Relaxed surfaces of Tl5Pd19 (Pmmm)

Miller indices refer to the conventional cell with roughly a = 12.2 Å, b = 4.1 Å, c = 7.8 Å. A slab's termination, or an adsorbate's site, needn't be the most stable one. Unless it was free, the lattice is the bulk crystal's, which may come from another functional.

A (312) slab (76 Pd and 20 Tl atoms), relaxed in RPBE:
96
Lattice="11.4755 0 0 -2.3266 15.2449 0 0 0 21.6024" pbc="T T F"
Tl 5.299 3.719 7.059
Tl 1.093 6.261 7.064
Tl 8.378 8.844 7.062
Tl 4.184 11.417 7.103
Tl -0.051 13.923 7.05
Pd 0.876 1.199 7.308
Pd 3.787 1.181 7.318
Pd -0.454 3.674 7.322
Pd 2.402 3.713 7.278
Pd 8.172 3.7 7.314
Pd 9.701 6.238 7.288
Pd 3.982 6.293 7.292
Pd 6.868 6.253 7.313
Pd -0.204 8.845 7.274
Pd 2.667 8.814 7.303
Pd 5.51 8.816 7.285
Pd -1.535 11.39 7.289
Pd 1.326 11.367 7.299
Pd 7.038 11.422 7.264
Pd 2.849 13.961 7.347
Pd 8.517 13.951 7.29
Pd 6.646 1.187 7.359
Pd 9.513 1.198 7.371
Pd 5.698 13.973 7.383
Pd 8.026 2.04 9.639
Tl 2.297 2.089 9.637
Pd 5.172 2.06 9.63
Pd 0.951 4.646 9.618
Pd 3.841 4.61 9.592
Pd 6.681 4.617 9.623
Tl 9.554 4.615 9.647
Pd -0.356 7.179 9.586
Pd 2.492 7.183 9.612
Tl 5.371 7.189 9.643
Pd 8.241 7.198 9.613
Pd 6.91 9.75 9.588
Pd 9.766 9.73 9.578
Tl 1.167 9.756 9.638
Pd 4.025 9.761 9.608
Pd -0.153 12.323 9.604
Pd 2.705 12.333 9.619
Pd 5.525 12.315 9.642
Tl 8.417 12.289 9.596
Pd -1.54 14.802 9.592
Pd 1.34 14.789 9.641
Pd 10.888 2.081 9.657
Pd 4.193 14.819 9.678
Pd 7.04 14.823 9.673
Pd 8.291 10.664 11.946
Pd -1.664 13.166 11.929
Pd 1.183 13.17 11.924
Pd 2.177 0.429 11.96
Pd 4.998 0.411 11.983
Pd 7.856 0.421 11.998
Tl 10.761 0.456 12.006
Pd 0.793 2.995 12.014
Pd 3.678 2.983 11.995
Tl 6.536 2.988 11.964
Pd 9.412 3.014 12.024
Pd -0.538 5.546 11.989
Tl 2.331 5.556 11.959
Pd 5.211 5.561 11.991
Pd 8.059 5.566 12.017
Pd 1.022 8.127 11.98
Pd 3.862 8.134 12.011
Pd 6.752 8.098 11.984
Tl 9.625 8.129 11.956
Pd -0.323 10.705 11.963
Pd 2.531 10.684 11.972
Tl 5.406 10.656 11.965
Pd 4.036 13.201 11.961
Pd 6.916 13.187 12.01
Pd 9.665 11.546 14.231
Pd 1.057 11.557 14.243
Pd -0.321 14.017 14.219
Pd 0.665 1.322 14.338
Pd 6.377 1.377 14.304
Pd 9.238 1.354 14.313
Pd 2.193 3.928 14.318
Pd 5.036 3.93 14.299
Pd 7.907 3.9 14.329
Pd 0.835 6.491 14.289
Pd 3.721 6.452 14.311
Pd 9.477 6.506 14.314
Pd -0.469 9.045 14.289
Pd 5.301 9.032 14.324
Pd 8.157 9.07 14.28
Pd 6.827 11.546 14.295
Pd 3.916 11.563 14.284
Pd 2.527 14.029 14.255
Pd 8.334 14.038 14.313
Tl 3.519 1.328 14.499
Tl 10.801 3.9 14.54
Tl 6.61 6.483 14.539
Tl 2.404 9.025 14.544
Tl 5.428 14.066 14.552

A (312) slab with H added as an adsorbate (1 H, 76 Pd and 20 Tl atoms), relaxed in RPBE with the first 48 atoms held:
97
Lattice="11.4755 0 0 -2.3266 15.2449 0 0 0 21.6024" pbc="T T F"
Tl 5.299 3.719 5.809
Tl 1.093 6.261 5.814
Tl 8.378 8.844 5.812
Tl -0.051 13.923 5.8
Tl 4.184 11.417 5.853
Pd 2.402 3.713 6.028
Pd 9.701 6.238 6.038
Pd 3.982 6.293 6.042
Pd -0.204 8.845 6.024
Pd 5.51 8.816 6.035
Pd -1.535 11.39 6.039
Pd 1.326 11.367 6.049
Pd 7.038 11.422 6.014
Pd 8.517 13.951 6.04
Pd 0.876 1.199 6.058
Pd 3.787 1.181 6.068
Pd 6.646 1.187 6.109
Pd 9.513 1.198 6.121
Pd -0.454 3.674 6.072
Pd 8.172 3.7 6.064
Pd 6.868 6.253 6.063
Pd 2.667 8.814 6.053
Pd 2.849 13.961 6.097
Pd 5.698 13.973 6.133
Pd 3.841 4.61 8.342
Pd -0.356 7.179 8.336
Pd 6.91 9.75 8.338
Pd 9.766 9.73 8.328
Tl 8.417 12.289 8.346
Pd -1.54 14.802 8.342
Pd 8.026 2.04 8.389
Tl 2.297 2.089 8.387
Pd 5.172 2.06 8.38
Pd 10.888 2.081 8.407
Pd 0.951 4.646 8.368
Pd 6.681 4.617 8.373
Tl 9.554 4.615 8.397
Pd 2.492 7.183 8.362
Tl 5.371 7.189 8.393
Pd 8.241 7.198 8.363
Tl 1.167 9.756 8.388
Pd 4.025 9.761 8.358
Pd -0.153 12.323 8.354
Pd 2.705 12.333 8.369
Pd 5.525 12.315 8.392
Pd 1.34 14.789 8.391
Pd 4.193 14.819 8.428
Pd 7.04 14.823 8.423
Pd 2.177 0.426 10.709
Pd 4.998 0.405 10.731
Pd 7.856 0.418 10.75
Pd 3.677 2.983 10.742
Tl 6.536 2.988 10.714
Pd -0.531 5.541 10.738
Tl 2.334 5.555 10.709
Pd 5.212 5.56 10.738
Pd 1.024 8.126 10.728
Pd 6.756 8.092 10.733
Tl 9.628 8.124 10.704
Tl 5.408 10.649 10.713
Pd -0.322 10.704 10.717
Pd 2.529 10.683 10.724
Pd 8.291 10.658 10.693
Pd -1.666 13.165 10.686
Pd 1.175 13.169 10.69
Pd 4.038 13.193 10.709
Tl 10.756 0.454 10.762
Pd 0.789 2.988 10.769
Pd 9.412 3.013 10.773
Pd 8.061 5.563 10.764
Pd 3.865 8.134 10.761
Pd 6.911 13.184 10.764
Pd 5.039 3.927 13.047
Pd 0.84 6.488 13.04
Pd -0.462 9.03 13.042
Pd 8.162 9.064 13.031
Pd 1.066 11.537 13.003
Pd 6.831 11.538 13.049
Pd 9.672 11.517 12.99
Pd 3.924 11.551 13.035
Pd -0.297 13.999 13.002
Pd 2.549 14.021 13.008
Pd 0.692 1.319 13.106
Pd 6.39 1.375 13.05
Pd 9.238 1.36 13.062
Pd 2.194 3.925 13.061
Pd 7.911 3.901 13.076
Pd 3.725 6.447 13.058
Pd 9.48 6.5 13.063
Pd 5.306 9.021 13.072
Pd 8.336 14.011 13.089
Tl 3.547 1.331 13.244
Tl 10.802 3.901 13.293
Tl 6.613 6.476 13.292
Tl 2.412 9.012 13.304
Tl 5.432 14.063 13.311
H -1.698 14.856 13.813

A (312) slab with H added as an adsorbate (1 H, 76 Pd and 20 Tl atoms), relaxed in RPBE with the first 48 atoms held:
97
Lattice="11.4755 0 0 -2.3266 15.2449 0 0 0 21.6024" pbc="T T F"
Tl 5.299 3.719 5.809
Tl 1.093 6.261 5.814
Tl 8.378 8.844 5.812
Tl -0.051 13.923 5.8
Tl 4.184 11.417 5.853
Pd 2.402 3.713 6.028
Pd 9.701 6.238 6.038
Pd 3.982 6.293 6.042
Pd -0.204 8.845 6.024
Pd 5.51 8.816 6.035
Pd -1.535 11.39 6.039
Pd 1.326 11.367 6.049
Pd 7.038 11.422 6.014
Pd 8.517 13.951 6.04
Pd 0.876 1.199 6.058
Pd 3.787 1.181 6.068
Pd 6.646 1.187 6.109
Pd 9.513 1.198 6.121
Pd -0.454 3.674 6.072
Pd 8.172 3.7 6.064
Pd 6.868 6.253 6.063
Pd 2.667 8.814 6.053
Pd 2.849 13.961 6.097
Pd 5.698 13.973 6.133
Pd 3.841 4.61 8.342
Pd -0.356 7.179 8.336
Pd 6.91 9.75 8.338
Pd 9.766 9.73 8.328
Tl 8.417 12.289 8.346
Pd -1.54 14.802 8.342
Pd 8.026 2.04 8.389
Tl 2.297 2.089 8.387
Pd 5.172 2.06 8.38
Pd 10.888 2.081 8.407
Pd 0.951 4.646 8.368
Pd 6.681 4.617 8.373
Tl 9.554 4.615 8.397
Pd 2.492 7.183 8.362
Tl 5.371 7.189 8.393
Pd 8.241 7.198 8.363
Tl 1.167 9.756 8.388
Pd 4.025 9.761 8.358
Pd -0.153 12.323 8.354
Pd 2.705 12.333 8.369
Pd 5.525 12.315 8.392
Pd 1.34 14.789 8.391
Pd 4.193 14.819 8.428
Pd 7.04 14.823 8.423
Pd 2.177 0.431 10.707
Pd 4.995 0.402 10.731
Pd 7.854 0.418 10.747
Pd 3.684 2.979 10.743
Tl 6.539 2.986 10.714
Pd -0.533 5.544 10.738
Tl 2.333 5.552 10.709
Pd 5.209 5.558 10.738
Pd 1.013 8.123 10.732
Pd 6.75 8.093 10.732
Tl 9.624 8.127 10.706
Pd -0.333 10.711 10.715
Pd 2.527 10.677 10.729
Tl 5.403 10.652 10.715
Pd 8.287 10.658 10.702
Pd -1.668 13.165 10.686
Pd 1.182 13.165 10.679
Pd 4.037 13.194 10.712
Tl 10.756 0.455 10.757
Pd 0.796 2.992 10.761
Pd 9.414 3.015 10.773
Pd 8.057 5.563 10.763
Pd 3.858 8.13 10.761
Pd 6.916 13.18 10.765
Pd 6.376 1.374 13.049
Pd 5.038 3.924 13.048
Pd 0.838 6.48 13.04
Pd 8.131 9.055 13.029
Pd 1.051 11.559 13.04
Pd 3.906 11.556 13.037
Pd 9.625 11.557 13.034
Pd -0.327 14.034 12.962
Pd 2.529 14.021 13.004
Pd 0.659 1.325 13.084
Pd 9.232 1.356 13.063
Pd 2.196 3.916 13.064
Pd 7.909 3.898 13.077
Pd 3.722 6.44 13.059
Pd 9.48 6.5 13.053
Pd -0.475 9.016 13.091
Pd 5.292 9.024 13.071
Pd 6.812 11.535 13.056
Pd 8.33 14.039 13.068
Tl 3.519 1.324 13.255
Tl 10.801 3.897 13.297
Tl 6.609 6.474 13.294
Tl 2.411 9.008 13.296
Tl 5.425 14.063 13.312
H -0.417 10.733 13.713

A (312) slab with H added as an adsorbate (1 H, 76 Pd and 20 Tl atoms), relaxed in RPBE with the first 48 atoms held:
97
Lattice="11.4755 0 0 -2.3266 15.2449 0 0 0 21.6024" pbc="T T F"
Tl 5.299 3.719 5.809
Tl 1.093 6.261 5.814
Tl 8.378 8.844 5.812
Tl -0.051 13.923 5.8
Tl 4.184 11.417 5.853
Pd 2.402 3.713 6.028
Pd 9.701 6.238 6.038
Pd 3.982 6.293 6.042
Pd -0.204 8.845 6.024
Pd 5.51 8.816 6.035
Pd -1.535 11.39 6.039
Pd 1.326 11.367 6.049
Pd 7.038 11.422 6.014
Pd 8.517 13.951 6.04
Pd 0.876 1.199 6.058
Pd 3.787 1.181 6.068
Pd 6.646 1.187 6.109
Pd 9.513 1.198 6.121
Pd -0.454 3.674 6.072
Pd 8.172 3.7 6.064
Pd 6.868 6.253 6.063
Pd 2.667 8.814 6.053
Pd 2.849 13.961 6.097
Pd 5.698 13.973 6.133
Pd 3.841 4.61 8.342
Pd -0.356 7.179 8.336
Pd 6.91 9.75 8.338
Pd 9.766 9.73 8.328
Tl 8.417 12.289 8.346
Pd -1.54 14.802 8.342
Pd 8.026 2.04 8.389
Tl 2.297 2.089 8.387
Pd 5.172 2.06 8.38
Pd 10.888 2.081 8.407
Pd 0.951 4.646 8.368
Pd 6.681 4.617 8.373
Tl 9.554 4.615 8.397
Pd 2.492 7.183 8.362
Tl 5.371 7.189 8.393
Pd 8.241 7.198 8.363
Tl 1.167 9.756 8.388
Pd 4.025 9.761 8.358
Pd -0.153 12.323 8.354
Pd 2.705 12.333 8.369
Pd 5.525 12.315 8.392
Pd 1.34 14.789 8.391
Pd 4.193 14.819 8.428
Pd 7.04 14.823 8.423
Pd 2.177 0.426 10.709
Pd 4.996 0.402 10.73
Pd 7.853 0.416 10.743
Pd 3.682 2.981 10.741
Tl 6.537 2.985 10.712
Pd -0.536 5.545 10.736
Tl 2.329 5.553 10.708
Pd 5.207 5.561 10.737
Pd 1.018 8.129 10.726
Pd 6.745 8.093 10.739
Tl 9.619 8.125 10.704
Pd -0.327 10.706 10.716
Pd 2.534 10.684 10.731
Tl 5.402 10.652 10.727
Pd 8.281 10.66 10.698
Pd -1.674 13.16 10.678
Pd 1.177 13.164 10.671
Pd 4.032 13.189 10.719
Tl 10.758 0.452 10.755
Pd 0.794 2.99 10.76
Pd 9.413 3.012 10.772
Pd 8.056 5.563 10.763
Pd 3.862 8.131 10.755
Pd 6.913 13.178 10.766
Pd 6.37 1.37 13.046
Pd 5.036 3.926 13.044
Pd 3.723 6.448 13.047
Pd 0.832 6.488 13.035
Pd -0.476 9.04 13.037
Pd 8.166 9.052 13.032
Pd 9.645 11.533 12.985
Pd 1.053 11.551 12.993
Pd -0.332 14.003 12.966
Pd 2.513 14.018 12.997
Pd 0.664 1.315 13.081
Pd 9.235 1.347 13.056
Pd 2.191 3.921 13.06
Pd 7.908 3.893 13.072
Pd 9.473 6.49 13.058
Pd 5.28 9.03 13.12
Pd 6.815 11.531 13.12
Pd 3.913 11.553 13.117
Pd 8.329 14.022 13.057
Tl 3.515 1.325 13.248
Tl 10.803 3.893 13.292
Tl 6.608 6.475 13.287
Tl 2.389 9.012 13.291
Tl 5.422 14.069 13.301
H 5.385 10.705 13.876

A (312) slab with OH added as an adsorbate (1 H, 1 O, 76 Pd and 20 Tl atoms), relaxed in RPBE with the first 48 atoms held:
98
Lattice="11.4755 0 0 -2.3266 15.2449 0 0 0 21.6024" pbc="T T F"
Tl 5.299 3.719 5.809
Tl 1.093 6.261 5.814
Tl 8.378 8.844 5.812
Tl -0.051 13.923 5.8
Tl 4.184 11.417 5.853
Pd 2.402 3.713 6.028
Pd 9.701 6.238 6.038
Pd 3.982 6.293 6.042
Pd -0.204 8.845 6.024
Pd 5.51 8.816 6.035
Pd -1.535 11.39 6.039
Pd 1.326 11.367 6.049
Pd 7.038 11.422 6.014
Pd 8.517 13.951 6.04
Pd 0.876 1.199 6.058
Pd 3.787 1.181 6.068
Pd 6.646 1.187 6.109
Pd 9.513 1.198 6.121
Pd -0.454 3.674 6.072
Pd 8.172 3.7 6.064
Pd 6.868 6.253 6.063
Pd 2.667 8.814 6.053
Pd 2.849 13.961 6.097
Pd 5.698 13.973 6.133
Pd 3.841 4.61 8.342
Pd -0.356 7.179 8.336
Pd 6.91 9.75 8.338
Pd 9.766 9.73 8.328
Tl 8.417 12.289 8.346
Pd -1.54 14.802 8.342
Pd 8.026 2.04 8.389
Tl 2.297 2.089 8.387
Pd 5.172 2.06 8.38
Pd 10.888 2.081 8.407
Pd 0.951 4.646 8.368
Pd 6.681 4.617 8.373
Tl 9.554 4.615 8.397
Pd 2.492 7.183 8.362
Tl 5.371 7.189 8.393
Pd 8.241 7.198 8.363
Tl 1.167 9.756 8.388
Pd 4.025 9.761 8.358
Pd -0.153 12.323 8.354
Pd 2.705 12.333 8.369
Pd 5.525 12.315 8.392
Pd 1.34 14.789 8.391
Pd 4.193 14.819 8.428
Pd 7.04 14.823 8.423
Pd 2.165 0.435 10.701
Pd 4.989 0.402 10.722
Pd 7.841 0.42 10.732
Pd 3.663 2.985 10.739
Tl 6.526 2.991 10.71
Pd -0.532 5.546 10.735
Tl 2.327 5.554 10.71
Pd 5.205 5.565 10.736
Pd 1.017 8.128 10.727
Pd 6.75 8.096 10.732
Tl 9.623 8.132 10.702
Pd -0.327 10.709 10.711
Pd 2.529 10.68 10.72
Tl 5.408 10.657 10.712
Pd 8.282 10.666 10.688
Pd -1.68 13.17 10.675
Pd 1.183 13.163 10.66
Pd 4.043 13.192 10.705
Tl 10.758 0.458 10.769
Pd 0.777 2.955 10.816
Pd 9.403 3.024 10.757
Pd 8.056 5.572 10.76
Pd 3.86 8.137 10.757
Pd 6.941 13.21 10.803
Pd -0.271 13.977 12.926
Pd 6.345 1.384 13.04
Pd 9.172 1.385 13.023
Pd 5.022 3.94 13.045
Pd 0.826 6.504 13.041
Pd -0.477 9.047 13.037
Pd 8.148 9.076 13.028
Pd 1.063 11.539 12.994
Pd 6.815 11.543 13.046
Pd 9.658 11.539 12.973
Pd 3.911 11.554 13.034
Pd 2.528 14.018 12.997
Pd 2.18 3.94 13.069
Pd 7.886 3.916 13.065
Pd 3.712 6.456 13.056
Pd 9.468 6.521 13.058
Pd 5.296 9.031 13.07
Pd 8.299 14.047 13.137
Pd 0.633 1.342 13.183
Tl 3.502 1.34 13.209
Tl 10.78 3.931 13.282
Tl 6.599 6.49 13.287
Tl 2.401 9.017 13.297
Tl 5.395 14.066 13.298
O 9.075 15.239 14.781
H -1.632 14.77 15.155

A (312) slab with OH added as an adsorbate (1 H, 1 O, 76 Pd and 20 Tl atoms), relaxed in RPBE with the first 48 atoms held:
98
Lattice="11.4755 0 0 -2.3266 15.2449 0 0 0 21.6024" pbc="T T F"
Tl 5.299 3.719 5.809
Tl 1.093 6.261 5.814
Tl 8.378 8.844 5.812
Tl -0.051 13.923 5.8
Tl 4.184 11.417 5.853
Pd 2.402 3.713 6.028
Pd 9.701 6.238 6.038
Pd 3.982 6.293 6.042
Pd -0.204 8.845 6.024
Pd 5.51 8.816 6.035
Pd -1.535 11.39 6.039
Pd 1.326 11.367 6.049
Pd 7.038 11.422 6.014
Pd 8.517 13.951 6.04
Pd 0.876 1.199 6.058
Pd 3.787 1.181 6.068
Pd 6.646 1.187 6.109
Pd 9.513 1.198 6.121
Pd -0.454 3.674 6.072
Pd 8.172 3.7 6.064
Pd 6.868 6.253 6.063
Pd 2.667 8.814 6.053
Pd 2.849 13.961 6.097
Pd 5.698 13.973 6.133
Pd 3.841 4.61 8.342
Pd -0.356 7.179 8.336
Pd 6.91 9.75 8.338
Pd 9.766 9.73 8.328
Tl 8.417 12.289 8.346
Pd -1.54 14.802 8.342
Pd 8.026 2.04 8.389
Tl 2.297 2.089 8.387
Pd 5.172 2.06 8.38
Pd 10.888 2.081 8.407
Pd 0.951 4.646 8.368
Pd 6.681 4.617 8.373
Tl 9.554 4.615 8.397
Pd 2.492 7.183 8.362
Tl 5.371 7.189 8.393
Pd 8.241 7.198 8.363
Tl 1.167 9.756 8.388
Pd 4.025 9.761 8.358
Pd -0.153 12.323 8.354
Pd 2.705 12.333 8.369
Pd 5.525 12.315 8.392
Pd 1.34 14.789 8.391
Pd 4.193 14.819 8.428
Pd 7.04 14.823 8.423
Pd 2.167 0.435 10.707
Pd 4.997 0.402 10.725
Pd 7.852 0.414 10.741
Pd 3.677 2.993 10.731
Tl 6.538 2.988 10.711
Pd -0.533 5.55 10.736
Tl 2.332 5.563 10.704
Pd 5.211 5.564 10.736
Pd 1.018 8.128 10.728
Pd 6.75 8.09 10.73
Tl 9.622 8.125 10.701
Tl 5.397 10.643 10.705
Pd -0.327 10.703 10.707
Pd 2.524 10.68 10.718
Pd 8.28 10.658 10.685
Pd -1.677 13.167 10.67
Pd 1.158 13.174 10.714
Pd 4.032 13.187 10.707
Tl 10.762 0.459 10.767
Pd 0.788 2.986 10.787
Pd 9.413 3.019 10.767
Pd 8.06 5.565 10.764
Pd 3.859 8.133 10.757
Pd 6.916 13.193 10.784
Pd 6.39 1.385 13.046
Pd 9.22 1.364 13.042
Pd 5.052 3.944 13.042
Pd 0.838 6.493 13.039
Pd -0.474 9.027 13.036
Pd 8.152 9.048 13.026
Pd 1.077 11.501 13
Pd 3.916 11.538 13.03
Pd 6.795 11.493 13.029
Pd 9.654 11.495 12.962
Pd -0.258 13.945 12.982
Pd 2.556 14.019 13.01
Pd 0.679 1.435 13.111
Pd 7.913 3.905 13.072
Pd 2.214 3.958 13.055
Pd 3.725 6.452 13.059
Pd 9.478 6.505 13.064
Pd 5.298 9.01 13.072
Pd 8.25 13.974 13.065
Tl 3.56 1.357 13.187
Tl 10.8 3.932 13.294
Tl 6.613 6.478 13.294
Tl 2.408 9.001 13.306
Tl 5.405 14.054 13.307
O -1.712 14.784 14.437
H -1.694 14.545 15.377
